Relaxed surfaces of MgIn4Sn (P-6m2)

Miller indices refer to the conventional cell with roughly a = 3.4 Å, c = 16.1 Å. A slab's termination, or an adsorbate's site, needn't be the most stable one. Unless it was free, the lattice is the bulk crystal's, which may come from another functional.

A (0001) slab (4 In, 1 Mg and 1 Sn atoms), relaxed in RPBE with the first 2 atoms held:
6
Lattice="3.4182 0 0 -1.7091 2.9602 0 0 0 27.9471" pbc="T T F"
In 0 1.973 12.307
In 0 0 15.124
In 0 1.973 7.096
Mg 0 0 9.756
Sn 0 1.973 18.089
In 0 0 20.95

A (0001) slab with N added as an adsorbate (12 In, 3 Mg, 1 N and 3 Sn atoms), relaxed in RPBE with the first 12 atoms held:
19
Lattice="0 5.9204 0 -5.1272 2.9602 0 0 0 27.9471" pbc="T T F"
In -3.418 1.973 5.846
In 0 1.973 5.846
In -1.709 4.934 5.846
Mg 0 0 8.506
Mg -1.709 2.96 8.506
Mg -3.418 5.92 8.506
In -3.418 1.973 11.057
In 0 1.973 11.057
In -1.709 4.934 11.057
In 0 0 13.874
In -1.709 2.96 13.874
In -3.418 5.92 13.874
Sn 0 0.231 16.965
Sn -1.909 2.845 16.965
Sn -3.218 5.805 16.965
In 0 0.048 20.081
In -1.751 2.936 20.081
In -3.377 5.896 20.081
N 0 3.947 20.753

A (0001) slab with N added as an adsorbate (12 In, 3 Mg, 1 N and 3 Sn atoms), relaxed in RPBE with the first 12 atoms held:
19
Lattice="0 5.9204 0 -5.1272 2.9602 0 0 0 27.9471" pbc="T T F"
In 0 0 5.747
In -1.709 2.96 5.747
In -3.418 5.92 5.747
Sn -3.418 1.973 8.608
Sn 0 1.973 8.608
Sn -1.709 4.934 8.608
In 0 0 11.573
In -1.709 2.96 11.573
In -3.418 5.92 11.573
In -3.418 1.973 14.39
In 0 1.973 14.39
In -1.709 4.934 14.39
Mg -0.078 0.045 17.004
Mg -1.711 2.862 17.003
Mg -3.334 5.971 17.003
N -1.704 0.984 17.919
In -3.339 1.927 19.705
In -0.094 1.928 19.703
In -1.717 5.038 19.703

A (0001) slab with H added as an adsorbate (1 H, 12 In, 3 Mg and 3 Sn atoms), relaxed in RPBE with the first 12 atoms held:
19
Lattice="0 5.9204 0 -5.1272 2.9602 0 0 0 27.9471" pbc="T T F"
In 0 0 5.747
In -1.709 2.96 5.747
In -3.418 5.92 5.747
Sn -3.418 1.973 8.608
Sn 0 1.973 8.608
Sn -1.709 4.934 8.608
In 0 0 11.573
In -1.709 2.96 11.573
In -3.418 5.92 11.573
In -3.418 1.973 14.39
In 0 1.973 14.39
In -1.709 4.934 14.39
Mg -0.007 0.004 17.01
Mg -1.709 2.952 17.01
Mg -3.411 5.925 17.01
H -1.709 0.987 17.458
In -3.492 2.016 19.637
In -1.709 4.848 19.637
In -5.053 4.976 19.637

A (0001) slab with H added as an adsorbate (1 H, 12 In, 3 Mg and 3 Sn atoms), relaxed in RPBE with the first 12 atoms held:
19
Lattice="0 5.9204 0 -5.1272 2.9602 0 0 0 27.9471" pbc="T T F"
In 0 0 5.747
In -1.709 2.96 5.747
In -3.418 5.92 5.747
Sn -3.418 1.973 8.608
Sn 0 1.973 8.608
Sn -1.709 4.934 8.608
In 0 0 11.573
In -1.709 2.96 11.573
In -3.418 5.92 11.573
In -3.418 1.973 14.39
In 0 1.973 14.39
In -1.709 4.934 14.39
Mg -1.72 2.953 16.974
Mg -3.418 5.934 16.975
Mg -5.102 8.864 16.978
In -3.397 1.963 19.379
In -5.115 4.928 19.499
In -1.697 4.927 19.5
H -3.426 1.978 21.143

A (0001) slab (12 In, 3 Mg and 3 Sn atoms), relaxed in RPBE with the first 12 atoms held:
18
Lattice="0 5.9204 0 -5.1272 2.9602 0 0 0 27.9471" pbc="T T F"
In 0 0 5.747
In -1.709 2.96 5.747
In -3.418 5.92 5.747
Sn -3.418 1.973 8.608
Sn 0 1.973 8.608
Sn -1.709 4.934 8.608
In 0 0 11.573
In -1.709 2.96 11.573
In -3.418 5.92 11.573
In -3.418 1.973 14.39
In 0 1.973 14.39
In -1.709 4.934 14.39
Mg -5.125 2.959 16.998
Mg -1.708 2.959 16.999
Mg -3.417 5.92 16.999
In -3.416 1.972 19.544
In -5.125 4.932 19.544
In -1.706 4.932 19.544

A (0001) slab (4 In, 1 Mg and 1 Sn atoms), relaxed in r2SCAN+rVV10 with the first 2 atoms held:
6
Lattice="3.3303 0 0 -1.6651 2.8841 0 0 0 27.2564" pbc="T T F"
In 0 1.923 12.536
Mg 0 0 14.988
Sn 1.666 0.963 7.232
In 0.002 0.004 9.914
In -0.001 1.921 17.415
In 1.666 2.882 20.049

A (10-12) slab (20 In, 5 Mg and 5 Sn atoms), relaxed in r2SCAN+rVV10 with the first 10 atoms held:
30
Lattice="3.3303 0 0 0 16.6658 0 0 0 26.9281" pbc="T T F"
In 0 0.969 11.626
In 1.665 3.785 11.641
In 1.665 12.036 12.635
Mg 0 14.669 12.582
Sn 0 6.004 13.484
In 1.665 8.888 13.523
In 0 2.787 14.346
In 1.665 16.637 14.332
In 0 11.038 15.341
Mg 1.665 13.671 15.288
In 1.665 12.642 7.384
Mg 0 15.27 7.447
Sn 0 6.671 7.874
In 1.665 9.616 8.138
In 1.665 1.157 8.206
In 0 3.749 8.847
In 0 12.848 10.038
Mg 1.665 15.493 10.114
Sn 1.665 6.862 10.51
In 0 9.737 10.893
Sn 1.665 5.152 16.185
In 0 8.039 16.174
In 0 15.734 16.906
In 1.665 1.919 16.971
Mg 0 12.706 18.005
In 1.665 10.095 18.154
Sn 0 4.236 18.725
In 1.665 7.102 18.882
In 1.665 14.851 19.526
In 0 0.945 19.619

A (10-13) slab (20 In, 5 Mg and 5 Sn atoms), relaxed in r2SCAN+rVV10 with the first 6 atoms held:
30
Lattice="3.3303 0 0 1.6651 17.8701 0 0 0 24.9841" pbc="T T F"
In 3.33 16.757 12.217
Sn 3.33 4.978 12.292
In 1.665 11.07 12.366
In 3.33 1.668 12.657
Mg 3.33 13.681 12.712
In 1.665 7.823 12.767
Sn 1.676 7.608 7.018
In 1.676 4.561 7.222
In 1.669 13.752 7.297
In 1.688 1.537 7.395
In 1.665 10.669 7.726
Mg 3.336 16.316 7.83
Sn 3.34 6.402 9.417
In 3.34 0.271 9.827
In 3.334 12.506 9.865
In 1.668 3.188 10.197
In 3.323 9.33 10.241
Mg 1.668 15.037 10.27
In 1.657 15.306 14.78
In 3.326 9.707 14.864
In 1.655 0.203 14.995
Sn 3.341 3.638 15.201
Mg 1.66 12.296 15.218
In 3.324 6.691 15.34
Sn 1.689 2.016 17.41
In 3.31 14 17.354
In 1.669 8.397 17.572
Mg 3.335 10.987 17.638
In 1.643 16.81 17.633
In 1.675 5.239 17.84

A (10-10) slab (20 In, 5 Mg and 5 Sn atoms), relaxed in r2SCAN+rVV10 with the first 12 atoms held:
30
Lattice="3.3303 0 0 0 15.6357 0 0 0 26.8379" pbc="T T F"
In 0 2.452 11.015
Sn 0 7.818 11.015
In 0 13.184 11.015
Mg 0 0 12.938
In 0 5.099 12.938
In 0 10.537 12.938
In 1.665 2.452 13.9
Sn 1.665 7.818 13.9
In 1.665 13.184 13.9
Mg 1.665 0 15.822
In 1.665 5.099 15.822
In 1.665 10.537 15.822
In 0 5.082 7.323
In 0 10.553 7.323
Mg 0 0 7.482
In 1.665 2.458 8.067
In 1.665 13.178 8.067
Sn 1.665 7.818 8.3
Mg 1.665 0 10.197
In 1.665 5.024 10.168
In 1.665 10.611 10.168
In 0 2.469 16.666
Sn 0 7.818 16.737
In 0 13.167 16.666
Mg 0 0 18.664
In 0 5.068 18.794
In 0 10.568 18.794
Sn 1.665 7.818 19.382
In 1.665 2.477 19.472
In 1.665 13.159 19.472

A (10-11) slab (20 In, 5 Mg and 5 Sn atoms), relaxed in r2SCAN+rVV10 with the first 11 atoms held:
30
Lattice="3.3303 0 0 1.6651 15.8995 0 0 0 28.0487" pbc="T T F"
In 1.665 9.839 11.918
Sn 3.33 6.991 12.37
Mg 1.665 14.853 12.843
In 3.33 12.268 13.343
In 3.33 3.968 13.767
In 1.665 1.19 14.233
In 3.33 9.316 14.754
Sn 1.665 6.467 15.206
Mg 3.33 14.33 15.679
In 1.665 11.744 16.179
In 1.665 3.444 16.604
Mg 1.65 14.999 7.436
In 3.313 12.479 7.779
In 1.648 1.559 8.085
In 3.317 4.214 8.24
In 3.38 9.741 9.152
Sn 1.589 6.752 9.59
Mg 3.32 14.996 10.106
In 1.652 12.545 10.534
In 3.321 1.472 10.956
In 1.65 4.058 11.12
In 3.327 0.671 16.955
In 1.664 8.857 17.502
Sn 3.324 6.013 17.97
Mg 1.662 13.775 18.518
In 3.33 11.211 19.099
In 3.329 2.883 19.465
In 1.654 0.196 19.721
In 3.345 8.341 20.316
Sn 1.652 5.461 20.566

A (10-11) slab (28 In, 7 Mg and 7 Sn atoms), relaxed in r2SCAN+rVV10 with the first 11 atoms held:
42
Lattice="3.3303 0 0 1.6651 15.8995 0 0 0 33.7212" pbc="T T F"
In 3.33 9.316 14.754
Sn 1.665 6.467 15.206
Mg 3.33 14.33 15.679
In 1.665 11.744 16.179
In 1.665 3.444 16.604
In 3.33 0.667 17.069
In 1.665 8.793 17.59
Sn 3.33 5.944 18.042
Mg 1.665 13.807 18.515
In 3.33 11.221 19.016
In 3.33 2.921 19.44
In 3.321 10.964 7.626
Mg 1.661 13.472 7.872
In 1.658 0.146 8.074
In 3.333 2.826 8.318
Sn 1.672 5.608 9.085
In 3.386 8.454 9.175
In 1.66 11.464 10.404
Mg 3.327 14.001 10.538
In 3.32 0.683 10.818
In 1.658 3.29 11.241
Sn 3.334 6.34 11.732
In 1.671 9.03 12.076
Mg 1.668 14.717 13.118
In 3.344 12.105 13.19
In 3.332 4.049 13.85
In 1.671 1.29 14.016
In 1.657 0.136 19.931
In 3.295 8.448 20.424
Sn 3.31 5.494 21.059
Mg 3.31 13.275 21.37
In 1.639 10.78 21.952
In 1.637 2.304 22.257
In 1.64 15.467 22.706
In 1.651 8.009 23.243
Sn 1.633 4.994 23.777
Mg 1.647 12.796 24.285
In 3.316 10.293 24.961
In 3.311 1.674 25.089
In 3.311 14.996 25.592
In 3.319 7.453 26.027
Sn 3.295 4.401 26.318

A (10-13) slab (20 In, 5 Mg and 5 Sn atoms), relaxed in r2SCAN+rVV10 with the first 12 atoms held:
30
Lattice="3.3303 0 0 1.6651 17.8701 0 0 0 26.8829" pbc="T T F"
In 1.665 15.361 12.142
Sn 1.665 3.582 12.217
In 3.33 9.674 12.292
In 1.665 0.272 12.583
Mg 1.665 12.284 12.638
In 3.33 6.427 12.692
Sn 3.33 2.186 14.741
In 3.33 13.964 14.666
In 1.665 8.277 14.815
In 1.665 16.745 15.106
In 1.665 5.03 15.216
Mg 3.33 10.888 15.161
In 3.329 12.456 7.193
In 3.329 9.397 7.497
In 1.695 3.236 7.616
Sn 1.69 6.514 7.583
Mg 1.665 14.923 7.837
In 3.333 16.813 9.564
In 1.664 11.171 9.739
Sn 3.355 4.961 9.839
In 3.339 1.627 9.982
In 1.664 8.059 10.203
Mg 3.33 13.657 10.234
In 1.666 12.741 17.133
Sn 1.65 0.924 17.182
In 3.33 6.79 17.395
Mg 1.665 9.403 17.619
In 3.329 15.488 17.616
In 3.323 3.693 17.772
In 3.331 11.299 19.389

A (20-23) slab (32 In, 8 Mg and 8 Sn atoms), relaxed in r2SCAN+rVV10 with the first 18 atoms held:
48
Lattice="3.3303 0 0 1.6651 32.4463 0 0 0 25.6493" pbc="T T F"
In 1.665 4.145 11.309
Mg 3.33 15.07 11.34
In 1.665 25.994 11.37
In 3.33 1.338 11.53
In 1.665 12.45 11.612
Sn 3.33 23.117 11.571
In 3.33 19.983 12.699
Mg 1.665 30.908 12.729
In 1.665 9.386 12.76
In 1.665 17.176 12.92
Sn 3.33 6.509 12.961
In 3.33 28.289 13.002
In 3.33 3.376 14.089
Mg 1.665 14.3 14.119
In 3.33 25.225 14.149
In 1.665 0.568 14.31
In 3.33 11.681 14.392
Sn 1.665 22.348 14.351
In 1.658 11.15 7.173
In 3.337 29.754 7.514
Mg 1.671 32.346 7.568
Sn 3.346 8.332 7.758
In 3.324 26.827 8.405
In 3.35 4.993 8.477
In 1.676 2.213 8.731
In 3.328 13.381 8.728
Mg 1.664 15.917 8.728
Sn 1.653 24.064 8.962
In 1.67 20.821 9.859
In 3.32 10.35 10.028
In 3.328 18.077 10.114
Mg 3.332 31.607 10.141
Sn 1.675 7.277 10.248
In 1.666 28.997 10.274
In 1.676 19.228 15.348
Mg 3.33 30.096 15.518
Sn 1.64 5.737 15.645
In 3.3 8.583 15.649
In 3.333 16.419 15.609
In 1.663 27.453 15.833
In 1.67 2.594 16.82
Mg 3.326 13.56 16.91
In 1.68 24.455 16.888
Sn 3.359 21.571 17.037
In 1.669 32.26 17.02
In 1.656 10.904 17.073
In 3.336 18.513 18.082
In 1.665 15.784 18.347

A (10-12) slab (20 In, 5 Mg and 5 Sn atoms), relaxed in r2SCAN+rVV10 with the first 10 atoms held:
30
Lattice="3.3303 0 0 0 16.6658 0 0 0 27.0207" pbc="T T F"
In 0 11.038 11.733
Mg 1.665 13.671 11.68
Sn 1.665 5.005 12.582
In 0 7.889 12.621
In 1.665 1.789 13.444
In 0 15.639 13.43
In 1.665 10.04 14.439
Mg 0 12.673 14.386
Sn 0 4.007 15.288
In 1.665 6.891 15.327
Sn 1.665 6.412 6.852
In 0 9.457 7.451
In 1.665 3.519 7.719
In 0 0.884 8.148
In 1.665 11.983 8.909
Mg 0 14.623 9.084
Sn 0 6.057 9.48
In 1.665 8.824 10.127
In 0 3.03 10.641
In 1.665 0.068 10.824
In 0 0.711 16.078
In 1.665 14.584 16.149
In 0 9.011 17.011
Mg 1.665 11.656 17.035
Sn 1.665 3.046 17.788
In 0 5.893 18.182
In 1.665 16.466 18.783
In 0 13.663 18.877
Mg 0 10.726 19.587
In 1.665 8.14 19.708

A (10-11) slab (20 In, 5 Mg and 5 Sn atoms), relaxed in r2SCAN+rVV10 with the first 12 atoms held:
30
Lattice="3.3303 0 0 1.6651 15.8995 0 0 0 28.0001" pbc="T T F"
In 3.33 12.268 11.432
In 3.33 3.968 11.856
In 1.665 1.19 12.321
In 3.33 9.316 12.843
Sn 1.665 6.467 13.295
Mg 3.33 14.33 13.767
In 1.665 11.744 14.268
In 1.665 3.444 14.692
In 3.33 0.667 15.158
In 1.665 8.793 15.679
Sn 3.33 5.944 16.131
Mg 1.665 13.807 16.604
In 3.322 10.492 7.37
Sn 1.649 7.664 7.956
Mg 3.329 15.452 8.421
In 1.665 12.92 8.553
In 1.653 4.538 8.778
In 3.33 1.881 9.419
In 1.66 9.893 10.178
Sn 3.313 6.856 10.516
Mg 1.665 14.849 11.072
In 3.327 11.234 16.99
In 3.319 2.917 17.459
In 1.66 0.16 17.873
In 3.331 8.259 18.625
Sn 1.692 5.472 18.851
Mg 3.326 13.29 19.421
In 1.664 10.685 19.734
In 1.658 2.449 20.25
In 1.656 15.624 20.618

A (20-21) slab (32 In, 8 Mg and 8 Sn atoms), relaxed in r2SCAN+rVV10 with the first 18 atoms held:
48
Lattice="3.3303 0 0 1.6651 31.4041 0 0 0 26.0425" pbc="T T F"
In 1.665 20.382 10.978
In 3.33 12.775 11.242
In 1.665 25.797 11.478
In 3.33 17.658 11.693
Mg 1.665 30.874 11.946
Sn 3.33 23.001 12.185
In 3.33 4.547 12.414
In 3.33 28.345 12.678
In 3.33 9.963 12.914
In 1.665 1.823 13.129
Mg 3.33 15.04 13.382
Sn 1.665 7.167 13.621
In 3.33 20.117 13.85
In 1.665 12.51 14.114
In 3.33 25.532 14.35
In 1.665 17.393 14.565
Mg 3.33 30.61 14.818
Sn 1.665 22.736 15.057
In 3.325 10.673 7.129
Mg 3.332 15.634 7.891
In 3.33 20.695 8.143
Sn 1.629 7.985 8.152
In 1.668 13.133 8.285
In 3.327 26.062 8.645
In 1.668 18.011 8.775
Mg 3.328 31.145 9.245
Sn 1.654 23.273 9.347
In 1.659 4.846 9.467
In 1.66 28.616 9.709
In 1.662 10.385 10.068
In 3.331 2.17 10.166
Mg 1.667 15.302 10.614
Sn 3.312 7.431 10.8
In 1.678 4.235 15.188
In 1.67 28.067 15.496
In 3.339 1.533 15.929
In 1.671 9.667 15.937
Mg 1.668 14.779 16.285
Sn 3.339 6.838 16.393
In 1.667 19.806 16.833
In 3.335 12.201 16.904
In 1.667 25.254 17.317
In 3.333 17.167 17.402
Sn 3.334 22.462 17.72
Mg 1.67 30.322 17.682
In 3.337 3.993 18.03
In 3.335 27.763 18.314
In 1.672 1.333 18.724

A (30-32) slab (44 In, 11 Mg and 11 Sn atoms), relaxed in r2SCAN+rVV10 with the first 26 atoms held:
66
Lattice="3.3303 0 0 0 47.2605 0 0 0 25.7576" pbc="T T F"
In 1.665 33.354 10.954
In 0 41.496 10.987
In 0 12.616 11.31
In 1.665 20.227 11.277
Sn 1.665 38.68 11.609
Mg 0 46.556 11.609
In 0 17.483 11.908
In 1.665 25.625 11.941
In 0 4.356 12.231
In 1.665 44.006 12.264
Sn 0 22.809 12.563
Mg 1.665 30.686 12.563
In 1.665 1.612 12.862
In 0 9.754 12.895
In 0 28.135 13.218
In 1.665 35.746 13.186
Sn 1.665 6.938 13.517
Mg 0 14.815 13.517
In 0 33.002 13.817
In 1.665 41.144 13.849
In 0 19.875 14.14
In 1.665 12.264 14.172
Sn 0 38.328 14.472
Mg 1.665 46.204 14.472
In 1.665 17.131 14.771
In 0 25.273 14.803
In 0 10.618 7.148
Sn 1.665 7.901 8.101
Mg 0 15.556 8.066
In 1.665 41.698 8.226
In 1.665 13.051 8.371
In 0 20.646 8.479
Sn 0 38.819 8.9
Mg 1.665 46.889 8.946
In 1.665 17.913 9.045
In 0 25.91 9.003
In 1.665 4.744 9.312
In 0 44.327 9.31
Sn 1.665 23.233 9.849
In 0 2.043 9.958
Mg 0 30.925 9.984
In 1.665 10.259 10.066
In 0 36.033 10.277
In 1.665 28.368 10.379
Sn 0 7.302 10.743
Mg 1.665 15.153 10.778
In 1.665 3.996 14.968
In 0 43.663 15.1
Sn 1.665 22.486 15.27
Mg 0 30.347 15.455
In 0 1.264 15.632
In 1.665 9.396 15.847
In 1.665 27.761 15.965
In 0 35.48 16.082
Sn 0 6.562 16.275
Mg 1.665 14.468 16.418
In 1.665 32.749 16.559
In 0 40.948 16.842
In 0 11.879 16.944
In 1.665 19.534 16.942
Sn 1.665 38.198 17.165
Mg 0 45.902 17.313
In 0 16.85 17.553
In 0 3.676 17.784
In 1.665 43.376 17.996
In 1.665 1.02 18.437

A (30-31) slab (44 In, 11 Mg and 11 Sn atoms), relaxed in r2SCAN+rVV10 with the first 26 atoms held:
66
Lattice="3.3303 0 0 1.6651 46.9957 0 0 0 25.3585" pbc="T T F"
In 1.665 20.518 10.674
Sn 3.33 7.567 10.841
In 1.665 25.947 11.008
In 3.33 12.923 11.171
Mg 1.665 31.035 11.321
In 3.33 17.817 11.472
In 1.665 36.124 11.634
Sn 3.33 23.173 11.801
In 1.665 41.553 11.968
In 3.33 28.529 12.13
Mg 1.665 46.642 12.281
In 3.33 33.424 12.431
In 3.33 4.735 12.594
Sn 3.33 38.78 12.76
In 3.33 10.163 12.927
In 3.33 44.136 13.09
Mg 3.33 15.252 13.24
In 1.665 2.034 13.391
In 3.33 20.341 13.553
Sn 1.665 7.39 13.72
In 3.33 25.77 13.887
In 1.665 12.746 14.049
Mg 3.33 30.858 14.2
In 1.665 17.64 14.35
In 3.33 35.947 14.513
Sn 1.665 22.996 14.68
In 3.316 10.7 7.122
Mg 3.319 15.686 7.734
In 3.308 20.743 7.834
Sn 1.656 8.024 8.152
In 1.651 13.193 8.219
In 3.322 26.112 8.17
In 1.65 18.085 8.547
Mg 3.31 31.192 8.609
In 3.283 36.349 8.835
Sn 1.632 23.357 8.96
In 3.342 41.68 9.051
In 1.644 28.686 9.16
In 1.607 5.02 9.547
In 1.626 33.642 9.471
Mg 3.339 46.828 9.724
Sn 1.746 39.049 9.981
In 1.655 10.482 10.053
In 1.646 44.24 10.218
In 3.37 2.345 10.517
Mg 1.662 15.436 10.47
In 3.312 41.359 14.844
In 1.659 28.337 14.959
In 1.671 33.242 15.216
Mg 3.342 46.468 15.19
In 1.7 4.547 15.512
Sn 1.743 38.615 15.491
In 1.675 43.92 15.837
In 1.733 9.973 15.966
Mg 1.688 15.089 16.132
In 3.343 1.892 16.188
Sn 3.34 7.193 16.412
In 1.705 20.13 16.538
In 3.363 12.537 16.837
In 1.696 25.574 16.855
Mg 1.671 30.638 17.075
In 3.362 17.505 17.191
In 1.694 35.736 17.333
Sn 3.342 22.811 17.354
In 3.342 28.1 17.791
In 3.342 33.075 18.006
